Relaxed structures: amorphous In77W17Ga6 oxide

A learned potential made each cell by melting and quenching, and DFT then relaxed it at 0 K.

A cell of the glass, with its volume free (Ga2In28O63W6), relaxed in r2SCAN+rVV10:
99
Lattice="10.9592 0 0 0 10.9592 0 0 0 10.9592" pbc="T T T"
O 10.058 1.228 0.118
O 8.863 4.874 0.241
Ga 0.553 7.896 0.196
W 9.622 3.127 0.286
In 5.37 10.664 0.369
In 6.712 5.584 0.485
O 0.297 3.7 0.621
O 6.999 0.983 0.666
O 1.907 1.328 0.767
O 3.584 9.796 0.995
In 7.899 8.506 1.241
O 10.124 7.731 1.448
In 10.104 10.526 1.388
In 3.355 5.974 1.481
O 1.864 7.514 1.503
O 4.684 1.527 1.705
W 3.024 2.234 1.747
In 6.475 2.666 1.831
O 8.772 2.805 1.836
O 2.689 4.016 1.914
O 6.111 9.399 1.913
O 5.743 4.582 2.182
O 7.487 6.692 2.157
O 8.65 9.819 2.727
O 0.716 10.248 2.673
In 9.411 6.17 2.849
In 4.14 8.975 2.827
O 4.441 6.94 2.984
In 0.767 8.232 3.224
O 0.452 5.632 3.296
O 2.582 1.547 3.367
In 6.978 10.694 3.609
O 7.006 1.885 3.741
In 6.214 5.866 3.775
O 8.314 4.78 3.941
O 4.855 10.591 3.919
In 9.018 2.868 4.029
In 0.808 0.729 4.182
O 9.729 0.966 4.168
O 0.299 3.1 4.165
O 10.071 7.602 4.28
O 2.339 8.95 4.55
O 4.409 2.836 4.836
W 0.973 4.692 4.799
O 2.622 5.435 4.765
Ga 4.063 1.003 4.859
O 6.94 7.228 5.172
In 8.658 8.38 5.444
O 7.774 10.215 5.569
O 2.424 0.575 5.709
In 6.33 2.672 5.694
O 0.224 10.219 5.795
O 5.822 4.815 5.869
O 8.354 2.558 6.145
O 10.846 5.357 6.11
In 9.318 0.502 6.214
O 5.406 0.875 6.249
O 1.822 3.579 6.25
In 3.781 4.363 6.246
W 1.945 9.501 6.33
O 1.242 7.978 6.909
O 3.667 9.504 6.917
In 6.9 6.236 7.035
O 10.712 1.748 7.224
In 1.936 1.812 7.346
In 9.647 3.531 7.538
O 8.566 7.684 7.462
O 3.085 5.89 7.758
In 1.004 6.216 7.878
In 5.069 10.762 7.903
O 3.82 2.874 7.951
O 8.247 4.999 8.009
O 1.601 10.542 8.114
O 5.467 7.298 8.234
O 9.026 10.828 8.297
O 6.27 1.957 8.67
O 0.071 4.602 8.808
O 5.231 4.841 8.827
In 8.108 8.916 9.006
In 10.875 0.424 9.155
W 4.06 6.712 9.216
O 1.38 1.955 9.318
O 6.439 10.103 9.315
W 5.061 3.146 9.396
O 8.976 2.754 9.523
In 9.278 6.042 9.465
O 0.03 7.209 9.53
O 3.142 8.203 9.462
O 4.144 0.429 9.661
In 7.815 0.879 9.761
In 1.759 3.802 10.036
In 2.512 10.282 10.24
O 2.663 5.619 10.316
O 7.722 7.208 10.316
O 3.745 3.027 10.685
O 0.559 9.769 10.702
O 6.356 3.576 10.759
O 8.728 9.837 10.788
O 4.899 6.571 10.921

A cell of the glass, with its volume free (Ga2In28O63W6), relaxed in r2SCAN+rVV10:
99
Lattice="10.8596 0 0 0 10.8596 0 0 0 10.8596" pbc="T T T"
O 4.419 4 0.019
O 10.795 10.551 0.026
O 9.825 4.977 0.06
In 0.248 8.52 0.119
O 2.9 10.121 0.392
In 9.388 1.118 0.542
In 5.268 5.802 0.476
In 6.002 0.778 0.602
W 7.952 8.672 0.552
O 1.559 4.525 0.701
O 7.591 2.088 0.995
O 1.893 7.855 1.163
W 3.668 8.806 1.231
O 7.998 10.345 1.246
In 3.048 2.957 1.325
O 7.063 7.345 1.406
O 5.278 9.86 1.579
O 9.58 8.305 1.669
O 10.757 2.134 1.805
Ga 2.062 5.987 1.766
In 10.467 4.238 1.944
O 4.834 1.786 2.032
O 3.854 6.697 1.98
O 6.108 4.984 2.235
In 6.694 3.015 2.639
O 0.498 5.973 2.76
O 2.841 4.373 2.925
O 8.568 4.226 2.994
O 2.213 1.782 3.06
O 3.417 9.271 3.128
O 0.272 10.533 3.069
In 7.74 6.11 3.157
In 4.938 0.117 3.481
W 0.359 1.403 3.545
In 4.49 5.49 3.642
In 10.021 8.783 3.6
O 6.63 1.472 4.042
O 9.39 1.532 4.011
O 0.249 3.415 4.032
Ga 3.142 2.825 4.301
O 4.863 3.563 4.341
O 6.021 6.756 4.275
O 6.593 9.654 4.26
O 8.341 7.613 4.467
In 1.034 5.408 4.747
O 0.555 7.835 4.735
In 2.563 8.327 4.787
O 3.082 6.303 5.008
O 3.992 1.111 5.134
In 9.209 3.528 5.063
In 7.997 0.359 5.17
O 9.912 5.442 5.331
O 0.943 1.158 5.353
W 6.275 8.222 5.388
O 9.487 9.834 5.389
O 7.263 3.954 5.648
O 4.589 8.87 5.621
O 2.373 3.791 5.706
In 5.758 2.464 5.859
In 9.522 7.226 6.263
O 6.402 0.62 6.609
O 8.983 1.855 6.601
O 2.13 9.353 6.576
In 0.226 10.311 6.59
O 5.531 6.639 6.836
O 7.304 8.629 6.786
In 3.841 10.619 6.824
O 1.251 6.329 6.87
In 3.449 5.308 6.967
In 1.469 2.49 7.083
In 6.799 5.01 7.393
O 5.01 3.786 7.452
O 10.648 8.413 7.542
O 8.506 6.154 7.71
O 10.626 3.597 7.77
O 0.226 0.914 8.046
O 2.966 1.255 7.951
W 1.442 7.604 8.182
O 3.261 7.074 8.26
O 4.896 9.679 8.304
W 9.279 2.307 8.386
O 2.418 4.064 8.433
In 6.666 10.751 8.51
O 8.01 3.556 8.658
In 5.289 7.731 8.688
O 8.48 0.777 9.149
In 4.047 2.773 9.178
O 1.617 9.154 9.219
O 0.739 6.635 9.547
O 5.547 1.312 9.575
O 6.424 6.068 9.576
In 1.53 0.408 9.72
In 0.711 4.332 9.679
In 8.567 5.903 9.702
O 10.307 2.464 9.982
O 6.887 9.129 9.99
O 9.15 7.951 10.168
O 2.469 2.035 10.47
O 4.509 7.844 10.742

A cell of the glass, with its volume free (Ga3In27O63W6), relaxed in r2SCAN+rVV10:
99
Lattice="10.8348 0 0 0 10.8348 0 0 0 10.8348" pbc="T T T"
In 3.132 3.364 0.117
O 6.946 5.367 0.354
O 1.962 5.069 0.945
O 4.524 10.212 0.857
O 4.903 2.756 1.041
O 7.114 0.14 1.059
O 7.718 2.863 1.151
O 9.847 9.104 1.208
O 1.31 10.499 1.271
Ga 0.165 1.051 1.419
Ga 6.152 4.034 1.423
O 1.779 7.907 1.377
In 0.062 4.543 1.766
W 3.195 6.446 1.832
O 4.632 5.36 1.862
In 5.338 0.939 1.992
O 1.141 2.628 1.954
O 9.951 6.339 2.2
In 3.043 9.729 2.154
In 8.261 9.755 2.366
O 3.158 1.084 2.472
O 4.1 7.872 2.545
In 0.165 8.097 2.644
O 9.719 1.005 2.739
O 7 8.069 2.671
In 8.013 6.28 2.9
O 6.929 4.499 3.12
In 8.106 2.453 3.233
O 3.418 3.706 3.36
O 2.216 6.12 3.382
W 2.374 2.318 3.515
O 9.705 4.049 3.569
O 5.884 2.199 3.727
O 4.827 10.172 3.673
O 1.8 9.441 3.871
O 7.602 0.164 3.973
O 9.784 9.062 4.002
In 5.458 8.167 4.159
In 5.21 4.155 4.463
O 0.908 2.856 4.619
In 9.612 0.302 4.763
O 8.232 6.75 4.935
In 5.717 0.534 5.044
O 3.062 1.44 4.994
O 5.366 6.193 4.959
O 8.995 2.283 5.294
W 10.229 4.056 5.416
O 0.3 5.639 5.354
O 3.274 8.017 5.508
In 2.422 6.05 5.595
W 1.917 9.472 5.695
O 0.66 0.058 5.837
In 9.53 8.049 5.808
O 3.343 4.204 6.04
O 5.883 8.803 6.206
O 6.216 3.782 6.332
O 8.791 4.559 6.401
In 7.041 5.916 6.381
O 0.746 8.27 6.368
O 9.02 10.03 6.499
In 2.074 2.427 6.61
O 6.547 0.899 6.819
O 3.057 10.198 6.91
O 0.262 3.427 6.953
In 7.778 2.562 7.148
In 4.404 7.835 7.416
In 7.135 9.826 7.49
O 8.396 7.647 7.583
O 2.745 6.552 7.714
O 3.703 2.022 7.843
In 4.631 3.977 7.754
O 5.609 5.976 7.837
In 10.424 10.799 7.896
O 1.293 1.156 8.211
O 9.346 1.699 8.238
W 3.139 0.429 8.92
O 4.835 10.731 8.937
O 8.879 5.575 9.024
O 10.181 9.081 8.977
In 0.057 2.774 9.23
O 7.353 3.07 9.238
O 5.564 8.184 9.161
O 1.779 3.875 9.325
W 9.247 7.343 9.26
O 7.629 10.43 9.347
O 2.229 9.738 9.383
In 1.985 5.944 9.561
O 4.378 4.498 9.712
In 5.482 6.271 9.981
O 0.16 6.955 9.97
Ga 8.241 4.315 10.31
O 2.901 1.357 10.417
In 8.13 1.356 10.368
O 8.056 7.762 10.441
In 6.035 9.687 10.471
O 10.249 1.156 10.588
In 0.66 9.121 10.669
O 9.99 3.954 10.809
O 3.537 6.85 10.766

A cell of the glass, with its volume free (Ga2In28O63W6), relaxed in r2SCAN+rVV10:
99
Lattice="11.0392 0 0 0 11.0392 0 0 0 11.0392" pbc="T T T"
In 8.205 8.075 0.117
O 2.623 10.564 0.297
O 1.369 6.951 0.485
O 6.956 1.12 0.694
In 10.95 3.371 0.778
In 5.447 6.085 0.787
In 5.898 2.933 0.882
O 1.776 2.282 1.032
O 7.68 6.315 0.96
O 9.016 3.967 1.065
O 3.678 4.894 1.239
O 4.096 7.657 1.548
In 3.48 0.875 1.64
O 7.523 9.28 1.601
O 5.156 10.319 1.66
W 7.144 10.976 2.023
In 2.422 6.327 2.206
O 8.881 0.352 2.333
O 0.735 4.696 2.258
O 6.092 4.687 2.347
O 4.767 2.212 2.503
In 8.17 5.005 2.655
O 10.933 2.27 2.997
O 9.132 7.022 3.162
In 4.462 8.836 3.296
O 2.991 10.663 3.336
O 7.302 2.593 3.588
W 1.11 3.451 3.639
O 10.921 9.041 3.598
In 4.492 3.908 3.664
O 6.619 0.123 3.805
O 2.542 5.002 3.889
O 2.558 7.745 3.893
In 9.989 0.412 4.023
O 2.559 2.436 4.064
O 6.155 7.806 4.179
W 9.719 7.974 4.508
In 1.652 9.548 4.565
O 8.372 4.912 4.683
O 8.796 9.607 4.766
In 3.725 0.776 4.97
O 0.679 0.345 5.059
W 6.964 1.818 5.147
O 0.271 3.941 5.105
O 5.158 2.24 5.189
O 4.955 5.131 5.226
O 8.961 1.627 5.326
O 4.528 9.836 5.288
In 6.757 6.096 5.388
In 6.726 9.431 5.35
In 2.127 6.386 5.54
O 0.029 7.109 5.502
In 9.394 3.576 5.985
O 8.474 7.359 5.959
O 6.839 0.276 6.304
O 7.272 3.093 6.506
O 1.84 9.498 6.642
O 2.242 4.738 6.831
O 3.578 7.152 6.868
O 3.148 0.885 6.954
In 1.111 0.482 7.08
In 4.264 5.202 7.282
O 6.108 8.861 7.318
In 3.814 9.175 7.292
O 10.81 2.163 7.532
O 10.155 4.743 7.49
O 6.416 5.659 7.517
In 9.865 6.723 7.506
O 9.969 8.841 7.642
In 0.958 3.861 8.138
O 4.75 3.459 8.161
Ga 6.574 3.282 8.315
In 6.671 10.703 8.372
O 8.882 0.342 8.556
O 0.662 6.846 8.597
In 6.676 7.374 8.595
In 4.138 1.506 8.753
O 6.259 1.544 8.919
Ga 9.56 2.018 8.939
O 8.341 3.376 9.017
O 4.568 10.341 9.007
O 0.421 10.693 8.966
O 2.131 2.24 9.138
W 9.809 9.832 9.08
O 8.593 6.694 9.322
O 7.875 9.331 9.445
O 3.267 5.53 9.526
O 2.882 8.229 9.568
W 1.926 6.737 9.836
O 0.915 4.539 10.195
In 8.261 4.923 10.411
In 1.286 0.84 10.522
O 10.437 1.779 10.536
O 6.211 4.436 10.48
O 5.812 7.73 10.45
O 10.09 9.004 10.654
In 2.886 3.681 10.757
O 4.254 2.081 10.867
In 4.273 9.246 10.931

A cell of the glass, with its volume free (Ga2In28O63W6), relaxed in r2SCAN+rVV10:
99
Lattice="10.9787 0 0 0 10.9787 0 0 0 10.9787" pbc="T T T"
W 1.852 1.769 0.217
O 10.484 5.434 0.22
O 2.188 7.075 0.194
In 7.295 0.772 0.251
In 9.86 9.522 0.333
O 7.588 4.675 0.431
O 1.033 3.343 0.471
In 4.85 8.906 0.7
In 7.441 6.742 0.88
O 1.667 0.211 1.205
O 4.124 4.696 1.555
In 6.124 3.892 1.716
W 10.581 4.361 1.65
O 6.741 1.901 1.855
O 8.343 10.391 1.853
O 4.351 10.815 1.871
O 9.907 2.648 1.951
In 1.733 7.937 2.028
O 6.383 8.386 2.003
O 10.964 9.043 2.02
O 2.558 2.175 2.237
O 3.784 8.008 2.25
O 1.138 4.783 2.573
O 6.655 5.728 2.635
O 9.478 5.183 2.745
O 8.638 7.7 2.676
W 2.949 0.372 2.774
W 7.695 9.263 3.123
In 3.261 3.928 3.331
In 5.065 6.861 3.344
O 2.112 9.918 3.529
O 5.278 3.263 3.645
Ga 9.658 2.097 3.723
In 6.193 1.377 3.823
O 1.599 7.214 3.911
In 10.866 9.88 3.916
O 6.312 10.244 3.992
In 8.175 6.202 4.124
O 0.079 0.957 4.174
O 3.718 1.041 4.268
O 8.86 9.551 4.514
O 8.176 1.507 4.578
In 0.757 5.431 4.625
O 4.14 5.503 4.57
O 6.686 7.739 4.579
O 10.232 3.501 4.838
O 2.067 3.788 5.078
O 7.422 4.833 5.445
O 9.945 6.252 5.359
In 2.512 8.31 5.501
In 5.513 4.061 5.674
O 0.52 9.044 5.709
O 5.825 1.743 5.904
In 0.688 2.325 5.891
In 6.151 9.123 5.962
O 4.105 9.52 6.031
In 3.847 0.855 6.38
O 1.771 6.466 6.371
In 9.201 4.452 6.519
O 1.757 0.768 6.638
In 7.799 1.248 6.672
In 10.866 7.303 6.999
O 3.967 3.131 7.072
O 0.383 4.001 7.226
In 2.612 4.729 7.162
O 4.919 5.597 7.175
In 0.3 10.369 7.335
O 6.955 10.442 7.314
O 9.953 1.032 7.457
O 7.955 3.126 7.547
O 9.79 8.87 7.884
O 1.958 9.076 7.879
O 9.561 5.932 8.075
O 6.136 8.049 8.052
O 4.306 0.633 8.358
In 8.302 7.642 8.674
O 7.135 5.841 8.847
W 5.294 6.312 8.823
In 5.382 9.964 8.793
O 0.909 6.891 8.925
O 3.581 7.009 8.915
In 4.731 2.567 8.973
O 2.194 4.41 9.24
In 0.121 4.846 9.215
Ga 10.054 1.526 9.268
In 7.776 3.902 9.509
W 2.009 8.275 9.529
O 0.903 1.218 9.747
O 9.766 3.248 9.746
O 4.924 4.631 9.668
O 6.578 2.205 9.853
O 3.563 9.288 10.06
O 0.742 9.267 10.322
O 9.186 0.323 10.378
O 3.497 2.086 10.65
O 5.583 7.069 10.649
O 6.239 10.107 10.63
O 8.636 7.973 10.676
In 3.151 5.24 10.848

A cell of the glass, with its volume free (Ga2In28O66W7), relaxed in r2SCAN+rVV10:
103
Lattice="11.1646 0 0 0 11.1646 0 0 0 11.1646" pbc="T T T"
In 8.993 6.477 0.313
O 7.235 7.868 0.27
O 9.967 8.327 0.254
In 0.582 9.316 0.348
O 4.283 1.38 0.406
O 7.164 2.671 0.4
O 4.241 7.402 0.625
In 2.496 5.769 0.724
O 2.728 9.953 0.797
In 5.187 3.3 0.944
O 7.65 10.984 0.88
O 9.946 2.906 0.974
In 2.153 0.913 1.06
In 5.629 11.026 1.12
In 9.544 0.863 1.303
O 0.418 4.96 1.354
O 0.326 10.998 1.773
O 5.905 4.823 2.222
In 3.502 8.558 2.229
O 8.479 6.353 2.291
In 7.027 8.081 2.346
O 3.4 3.27 2.354
O 5.368 9.422 2.413
W 10.808 3.813 2.533
O 2.847 6.389 2.698
O 0.627 2.405 2.818
O 5.559 1.56 2.878
O 8.621 9.298 2.869
O 2.873 0.75 3.029
O 8.994 3.737 3.142
Ga 7.524 5.053 3.171
O 1.707 8.854 3.192
O 8.951 0.836 3.323
W 4.063 2.139 3.638
In 4.542 5.637 3.759
In 1.08 10.787 3.768
O 6.4 6.818 3.912
O 0.18 4.811 3.996
W 8.71 10.327 4.336
In 1.645 7.222 4.468
O 6.866 10.618 4.504
O 4.648 3.699 4.603
In 8.422 2.411 4.744
O 10.493 10.081 4.681
O 7.269 4.345 4.901
O 3.527 6.77 5.195
O 0.934 1 5.285
O 3.859 1.286 5.325
O 6.534 2.102 5.74
O 8.448 8.931 5.689
O 9.947 3.488 5.79
O 0.299 6.449 5.801
In 7.049 7.314 5.846
In 5.624 0.17 5.872
O 8.912 0.675 5.868
O 1.6 8.916 5.891
O 1.757 3.792 5.999
W 0.177 4.611 6.006
Ga 10.65 0.722 6.402
W 6.026 3.825 6.381
O 5.757 5.683 6.493
O 5.571 8.6 6.576
In 2.244 1.851 6.754
O 4.495 3.405 7.15
O 8.557 6.668 7.166
In 4.148 7.031 7.173
In 9.544 8.542 7.423
O 2.375 10.996 7.404
O 10.847 10.332 7.513
W 1.495 9.452 7.577
O 0.204 1.846 7.727
O 5.345 0.002 7.814
O 7.222 3.748 7.814
O 11.003 4.873 7.804
O 2.85 5.729 8.122
O 0.223 8.002 8.194
O 2.89 8.443 8.247
In 8.869 5.157 8.497
In 6.063 9.325 8.502
O 2.883 2.082 8.753
O 8.085 9.166 8.78
In 3.479 4.036 9.108
In 1.014 6.319 9.083
O 5.125 7.523 9.121
In 0.297 0.633 9.356
In 4.467 0.952 9.404
O 7.454 1.053 9.37
O 9.155 3.208 9.443
O 5.469 2.913 9.559
O 1.425 10.059 9.658
W 7.356 2.731 9.76
O 10.264 5.664 10.083
O 1.709 4.616 10.233
O 7.483 5.26 10.229
In 3.44 8.725 10.285
O 5.056 10.212 10.276
In 11.045 3.654 10.517
In 5.797 6.405 10.726
In 8.478 9.628 10.729
O 10.036 11.053 10.655
O 1.039 1.893 10.838
O 1.686 7.466 10.844
O 4.282 4.828 10.977
